Relaxed structures from a DFT study of AlH3(N(CH3)3) adsorbed on Al-terminated γ-TiAl(110)

They can include metastable forms and reference structures, such as a clean host or a free molecule. Learned potentials proposed many of the starting structures, and made any amorphous part.

A slab (Al49C3H12NTi36), relaxed in rev-vdW-DF2 with the first 48 atoms held:
101
Lattice="12.1905 0 0 -4.0635 11.2331 0 0 0 27.5" pbc="T T F"
Al 0 1.404 6
Al 4.064 1.404 6
Al 8.127 1.404 6
Al 0 4.212 6
Al 4.064 4.212 6
Al 8.127 4.212 6
Al 0 7.021 6
Al 4.064 7.021 6
Al 8.127 7.021 6
Al 0 9.829 6
Al 4.064 9.829 6
Al 8.127 9.829 6
Ti 2.032 0 7.404
Ti 6.095 0 7.404
Ti 10.159 0 7.404
Ti 2.032 2.808 7.404
Ti 6.095 2.808 7.404
Ti 10.159 2.808 7.404
Ti -2.032 5.617 7.404
Ti 2.032 5.617 7.404
Ti 6.095 5.617 7.404
Ti -2.032 8.425 7.404
Ti 2.032 8.425 7.404
Ti 6.095 8.425 7.404
Al 0 1.404 8.808
Al 4.064 1.404 8.808
Al 8.127 1.404 8.808
Al 0 4.212 8.808
Al 4.064 4.212 8.808
Al 8.127 4.212 8.808
Al 0 7.021 8.808
Al 4.064 7.021 8.808
Al 8.127 7.021 8.808
Al 0 9.829 8.808
Al 4.064 9.829 8.808
Al 8.127 9.829 8.808
Ti 2.032 0 10.212
Ti 6.095 0 10.212
Ti 10.159 0 10.212
Ti 2.032 2.808 10.212
Ti 6.095 2.808 10.212
Ti 10.159 2.808 10.212
Ti -2.032 5.617 10.212
Ti 2.032 5.617 10.212
Ti 6.095 5.617 10.212
Ti -2.032 8.425 10.212
Ti 2.032 8.425 10.212
Ti 6.095 8.425 10.212
Al 0.007 1.406 11.624
Al 4.059 1.395 11.626
Al 0.005 4.225 11.639
Al 4.068 4.216 11.621
Al 0 7.022 11.632
Al 4.069 7.026 11.627
Al 8.119 7 11.632
Al -0.003 9.82 11.637
Al 4.07 9.842 11.632
Al 8.123 9.828 11.626
Al 8.126 1.418 11.651
Al 8.122 4.191 11.656
Ti 10.173 0.02 13.044
Ti 2.048 2.816 12.989
Ti -2.084 8.404 13.039
Ti 2.057 8.443 13.028
Ti 6.118 8.423 13.031
Ti -2.046 11.217 13.028
Ti 6.094 0.003 13.057
Ti 6 2.805 13.096
Ti 10.237 2.817 13.097
Ti 2.056 5.64 13.06
Ti 6.07 5.581 13.061
Ti 10.148 5.59 13.067
H 2.221 4.217 14.241
Al -0.045 7.03 14.303
Al 4.123 7.036 14.326
Al -0.021 9.805 14.342
Al 4.087 9.844 14.343
Al 0.045 1.399 14.36
Al 4.019 1.373 14.372
Al 8.129 1.423 14.354
Al 8.113 4.181 14.36
Al 8.108 6.988 14.356
Al 8.123 9.826 14.355
Al -0.119 4.211 14.56
Al 4.196 4.204 14.608
Al 2.009 5.513 15.718
H 0.755 4.33 16.151
H 3.34 4.423 16.197
H 2.035 8.414 16.782
H -0.078 7.284 17.169
H 3.559 7.676 17.349
N 1.836 6.452 17.57
C 2.487 7.789 17.565
H -0.104 5.646 17.889
C 0.396 6.622 17.908
H 3.541 5.479 18.373
H 2.002 4.602 18.593
C 2.475 5.593 18.601
H 2.359 8.269 18.55
H 0.304 7.072 18.911
H 2.354 6.054 19.595

A slab (Al49C3H12NTi36), relaxed in rev-vdW-DF2 with the first 48 atoms held:
101
Lattice="12.1905 0 0 -4.0635 11.2331 0 0 0 27.5" pbc="T T F"
Al 0 1.404 6
Al 4.064 1.404 6
Al 8.127 1.404 6
Al 0 4.212 6
Al 4.064 4.212 6
Al 8.127 4.212 6
Al 0 7.021 6
Al 4.064 7.021 6
Al 8.127 7.021 6
Al 0 9.829 6
Al 4.064 9.829 6
Al 8.127 9.829 6
Ti 2.032 0 7.404
Ti 6.095 0 7.404
Ti 10.159 0 7.404
Ti 2.032 2.808 7.404
Ti 6.095 2.808 7.404
Ti 10.159 2.808 7.404
Ti -2.032 5.617 7.404
Ti 2.032 5.617 7.404
Ti 6.095 5.617 7.404
Ti -2.032 8.425 7.404
Ti 2.032 8.425 7.404
Ti 6.095 8.425 7.404
Al 0 1.404 8.808
Al 4.064 1.404 8.808
Al 8.127 1.404 8.808
Al 0 4.212 8.808
Al 4.064 4.212 8.808
Al 8.127 4.212 8.808
Al 0 7.021 8.808
Al 4.064 7.021 8.808
Al 8.127 7.021 8.808
Al 0 9.829 8.808
Al 4.064 9.829 8.808
Al 8.127 9.829 8.808
Ti 2.032 0 10.212
Ti 6.095 0 10.212
Ti 10.159 0 10.212
Ti 2.032 2.808 10.212
Ti 6.095 2.808 10.212
Ti 10.159 2.808 10.212
Ti -2.032 5.617 10.212
Ti 2.032 5.617 10.212
Ti 6.095 5.617 10.212
Ti -2.032 8.425 10.212
Ti 2.032 8.425 10.212
Ti 6.095 8.425 10.212
Al -0.005 1.401 11.622
Al 4.059 1.392 11.64
Al 0.004 4.222 11.626
Al 4.058 4.211 11.624
Al 8.128 4.2 11.65
Al 0.003 7.029 11.638
Al 4.068 7.022 11.627
Al 8.121 7.01 11.633
Al -0.001 9.829 11.631
Al 4.071 9.848 11.632
Al 8.122 9.825 11.627
Al 8.132 1.425 11.655
Ti 2.015 2.802 12.992
Ti 2.045 5.631 13.03
Ti 6.084 5.598 13.045
Ti -2.055 8.409 13.03
Ti 2.08 8.445 13.041
Ti 6.074 8.427 13.032
Ti 6.109 0.025 13.067
Ti 10.182 0.033 13.061
Ti 6.023 2.801 13.095
Ti 10.249 2.812 13.093
Ti -2.031 5.614 13.055
Ti -2.056 11.213 13.066
H 1.839 1.405 14.244
Al 0.017 7.045 14.342
Al 8.106 7.008 14.347
Al 0.043 9.823 14.301
Al 8.07 9.816 14.323
Al 8.141 1.435 14.361
Al 0.04 4.242 14.37
Al 4.022 4.218 14.359
Al 8.126 4.195 14.354
Al 4.068 7.024 14.355
Al 4.082 9.859 14.357
Al -0.14 1.416 14.604
Al 4.191 1.406 14.559
Al 2.051 0.132 15.721
H 0.709 1.206 16.198
H 3.332 1.285 16.156
H -2.636 8.608 16.977
H -0.304 9.161 17.105
H 8.315 9.754 17.567
N -1.883 10.49 17.602
C -2.857 9.374 17.733
H 0.219 10.775 17.677
C -0.509 9.967 17.824
H 0.87 0.673 18.484
H 2.598 1.124 18.512
C 1.889 0.294 18.627
H -2.79 8.934 18.742
H -0.423 9.571 18.85
H -2.076 11.09 19.635

A slab (Al49C3H12NTi36), relaxed in rev-vdW-DF2 with the first 48 atoms held:
101
Lattice="12.1905 0 0 -4.0635 11.2331 0 0 0 27.5" pbc="T T F"
Al 0 1.404 6
Al 4.064 1.404 6
Al 8.127 1.404 6
Al 0 4.212 6
Al 4.064 4.212 6
Al 8.127 4.212 6
Al 0 7.021 6
Al 4.064 7.021 6
Al 8.127 7.021 6
Al 0 9.829 6
Al 4.064 9.829 6
Al 8.127 9.829 6
Ti 2.032 0 7.404
Ti 6.095 0 7.404
Ti 10.159 0 7.404
Ti 2.032 2.808 7.404
Ti 6.095 2.808 7.404
Ti 10.159 2.808 7.404
Ti -2.032 5.617 7.404
Ti 2.032 5.617 7.404
Ti 6.095 5.617 7.404
Ti -2.032 8.425 7.404
Ti 2.032 8.425 7.404
Ti 6.095 8.425 7.404
Al 0 1.404 8.808
Al 4.064 1.404 8.808
Al 8.127 1.404 8.808
Al 0 4.212 8.808
Al 4.064 4.212 8.808
Al 8.127 4.212 8.808
Al 0 7.021 8.808
Al 4.064 7.021 8.808
Al 8.127 7.021 8.808
Al 0 9.829 8.808
Al 4.064 9.829 8.808
Al 8.127 9.829 8.808
Ti 2.032 0 10.212
Ti 6.095 0 10.212
Ti 10.159 0 10.212
Ti 2.032 2.808 10.212
Ti 6.095 2.808 10.212
Ti 10.159 2.808 10.212
Ti -2.032 5.617 10.212
Ti 2.032 5.617 10.212
Ti 6.095 5.617 10.212
Ti -2.032 8.425 10.212
Ti 2.032 8.425 10.212
Ti 6.095 8.425 10.212
Al 0.003 1.402 11.623
Al 4.059 1.399 11.627
Al -0.002 4.22 11.623
Al 4.062 4.22 11.638
Al -0.002 7.025 11.629
Al 4.065 7.021 11.629
Al 8.126 7.001 11.632
Al -0.002 9.827 11.633
Al 4.069 9.835 11.636
Al 8.123 9.826 11.627
Al 8.129 1.416 11.65
Al 8.129 4.191 11.656
Ti 10.168 0.009 13.047
Ti 2.022 2.816 12.99
Ti -2.069 8.412 13.034
Ti 2.041 8.443 13.028
Ti 6.123 8.413 13.037
Ti -2.046 11.223 13.026
Ti 6.1 0.007 13.057
Ti 6.019 2.807 13.098
Ti 10.247 2.812 13.093
Ti -2.013 5.587 13.062
Ti 2.019 5.637 13.064
Ti 6.098 5.585 13.067
H 1.87 4.214 14.246
Al -0.05 7.038 14.317
Al 4.111 7.024 14.309
Al -0.023 9.82 14.334
Al 0.035 1.388 14.368
Al 4.017 1.386 14.361
Al 8.136 1.42 14.357
Al 8.134 4.182 14.361
Al 8.129 6.989 14.356
Al 4.08 9.83 14.354
Al 8.129 9.822 14.354
Al -0.133 4.21 14.6
Al 4.187 4.201 14.566
Al 2.053 5.5 15.721
H 3.323 4.336 16.163
H 0.716 4.414 16.192
H 1.672 8.339 16.887
H 3.929 7.537 17.134
H 0.295 7.358 17.468
N 2.19 6.405 17.589
C 1.344 7.627 17.656
H 4.243 5.893 17.77
C 3.603 6.78 17.863
H 0.693 5.168 18.443
H 2.355 4.525 18.552
C 1.742 5.433 18.62
H 1.431 8.088 18.655
H 3.686 7.196 18.881
H 1.85 5.879 19.623

A slab (Al49C3H12NTi36), relaxed in rev-vdW-DF2 with the first 48 atoms held:
101
Lattice="12.1905 0 0 -4.0635 11.2331 0 0 0 27.5" pbc="T T F"
Al 0 1.404 6
Al 4.064 1.404 6
Al 8.127 1.404 6
Al 0 4.212 6
Al 4.064 4.212 6
Al 8.127 4.212 6
Al 0 7.021 6
Al 4.064 7.021 6
Al 8.127 7.021 6
Al 0 9.829 6
Al 4.064 9.829 6
Al 8.127 9.829 6
Ti 2.032 0 7.404
Ti 6.095 0 7.404
Ti 10.159 0 7.404
Ti 2.032 2.808 7.404
Ti 6.095 2.808 7.404
Ti 10.159 2.808 7.404
Ti -2.032 5.617 7.404
Ti 2.032 5.617 7.404
Ti 6.095 5.617 7.404
Ti -2.032 8.425 7.404
Ti 2.032 8.425 7.404
Ti 6.095 8.425 7.404
Al 0 1.404 8.808
Al 4.064 1.404 8.808
Al 8.127 1.404 8.808
Al 0 4.212 8.808
Al 4.064 4.212 8.808
Al 8.127 4.212 8.808
Al 0 7.021 8.808
Al 4.064 7.021 8.808
Al 8.127 7.021 8.808
Al 0 9.829 8.808
Al 4.064 9.829 8.808
Al 8.127 9.829 8.808
Ti 2.032 0 10.212
Ti 6.095 0 10.212
Ti 10.159 0 10.212
Ti 2.032 2.808 10.212
Ti 6.095 2.808 10.212
Ti 10.159 2.808 10.212
Ti -2.032 5.617 10.212
Ti 2.032 5.617 10.212
Ti 6.095 5.617 10.212
Ti -2.032 8.425 10.212
Ti 2.032 8.425 10.212
Ti 6.095 8.425 10.212
Al -0.002 1.412 11.638
Al 8.125 1.412 11.623
Al 0.001 4.213 11.628
Al 4.063 4.193 11.632
Al 8.125 4.217 11.629
Al 0.006 7.028 11.636
Al 4.059 7.018 11.627
Al 8.125 7.019 11.633
Al 4.066 9.828 11.623
Al 8.123 9.824 11.627
Al 4.066 1.383 11.656
Al 0.003 9.841 11.651
Ti 10.15 0.008 12.991
Ti -2.022 5.635 13.028
Ti 2.06 5.606 13.037
Ti 6.057 5.603 13.034
Ti 2.042 8.435 13.047
Ti 6.081 8.415 13.026
Ti 1.955 -0.001 13.097
Ti 6.184 0.005 13.094
Ti 2.035 2.777 13.066
Ti 6.114 2.779 13.062
Ti 10.147 2.83 13.064
Ti -2.028 8.432 13.057
H 9.997 1.407 14.246
Al 0.049 4.216 14.306
Al 8.077 4.23 14.317
Al 8.104 7.012 14.333
Al 4.07 1.374 14.361
Al 4.065 4.181 14.356
Al 0.017 7.023 14.354
Al 4.066 7.014 14.354
Al 0.01 9.846 14.357
Al 4.099 9.813 14.368
Al 8.08 9.811 14.361
Al 0.125 1.393 14.566
Al 7.994 1.403 14.601
Al 10.182 2.693 15.72
H 11.453 1.531 16.163
H 8.845 1.609 16.194
H 9.771 5.529 16.887
H -0.151 4.761 17.115
H 8.413 4.528 17.478
N 10.322 3.603 17.586
H 0.194 3.121 17.747
C 9.459 4.811 17.659
C -0.458 3.999 17.846
H 10.526 1.727 18.55
H 8.853 2.342 18.453
C 9.899 2.625 18.622
H 9.546 5.273 18.657
H -0.372 4.415 18.864
H 10.007 3.075 19.623

A slab (Al49C3H12NTi36), relaxed in rev-vdW-DF2 with the first 48 atoms held:
101
Lattice="12.1905 0 0 -4.0635 11.2331 0 0 0 27.5" pbc="T T F"
Al 0 1.404 6
Al 4.064 1.404 6
Al 8.127 1.404 6
Al 0 4.212 6
Al 4.064 4.212 6
Al 8.127 4.212 6
Al 0 7.021 6
Al 4.064 7.021 6
Al 8.127 7.021 6
Al 0 9.829 6
Al 4.064 9.829 6
Al 8.127 9.829 6
Ti 2.032 0 7.404
Ti 6.095 0 7.404
Ti 10.159 0 7.404
Ti 2.032 2.808 7.404
Ti 6.095 2.808 7.404
Ti 10.159 2.808 7.404
Ti -2.032 5.617 7.404
Ti 2.032 5.617 7.404
Ti 6.095 5.617 7.404
Ti -2.032 8.425 7.404
Ti 2.032 8.425 7.404
Ti 6.095 8.425 7.404
Al 0 1.404 8.808
Al 4.064 1.404 8.808
Al 8.127 1.404 8.808
Al 0 4.212 8.808
Al 4.064 4.212 8.808
Al 8.127 4.212 8.808
Al 0 7.021 8.808
Al 4.064 7.021 8.808
Al 8.127 7.021 8.808
Al 0 9.829 8.808
Al 4.064 9.829 8.808
Al 8.127 9.829 8.808
Ti 2.032 0 10.212
Ti 6.095 0 10.212
Ti 10.159 0 10.212
Ti 2.032 2.808 10.212
Ti 6.095 2.808 10.212
Ti 10.159 2.808 10.212
Ti -2.032 5.617 10.212
Ti 2.032 5.617 10.212
Ti 6.095 5.617 10.212
Ti -2.032 8.425 10.212
Ti 2.032 8.425 10.212
Ti 6.095 8.425 10.212
Al 0.004 1.412 11.638
Al 8.127 1.381 11.601
Al 8.142 4.214 11.598
Al 0.003 7.018 11.636
Al 8.133 7.047 11.604
Al 0.007 9.839 11.634
Al 4.057 9.799 11.624
Al 8.127 9.85 11.628
Al 4.063 1.432 11.652
Al -0.009 4.211 11.657
Al 4.048 4.212 11.668
Al 4.056 6.985 11.653
Ti 2.051 0.036 13.037
Ti 6.212 2.804 13.023
Ti 10.11 2.763 13.005
Ti 6.22 5.623 13.029
Ti 10.118 5.665 13.001
Ti 2.031 8.392 13.033
Ti 6.117 8.412 13.031
Ti -2.053 8.481 13.024
Ti 2.068 11.22 13.028
Ti 6.043 11.198 13.025
Ti 1.961 2.823 13.259
Ti 1.946 5.597 13.258
Al -0.127 1.365 14.329
Al 4.165 1.408 14.337
Al 4.286 4.211 14.323
Al 4.148 7.001 14.334
Al -0.125 7.069 14.334
Al 8.123 9.86 14.347
Al 8.139 1.369 14.357
Al 8.184 4.215 14.361
Al 8.154 7.063 14.353
Al 0.014 9.849 14.354
Al 4.057 9.774 14.359
Al -0.461 4.213 14.514
H 1.489 2.443 15.042
H 1.491 5.98 15.045
Al 1.906 4.211 15.517
H 0.198 4.209 16.125
H 4.322 3.32 17.304
H 4.322 5.105 17.303
N 2.407 4.213 17.521
H 2.251 2.104 17.663
H 2.254 6.323 17.66
C 3.874 4.213 17.761
H 0.729 2.995 17.968
H 0.73 5.434 17.965
C 1.814 2.994 18.135
C 1.815 5.433 18.133
H 4.071 4.213 18.847
H 2.025 2.981 19.218
H 2.025 5.448 19.215
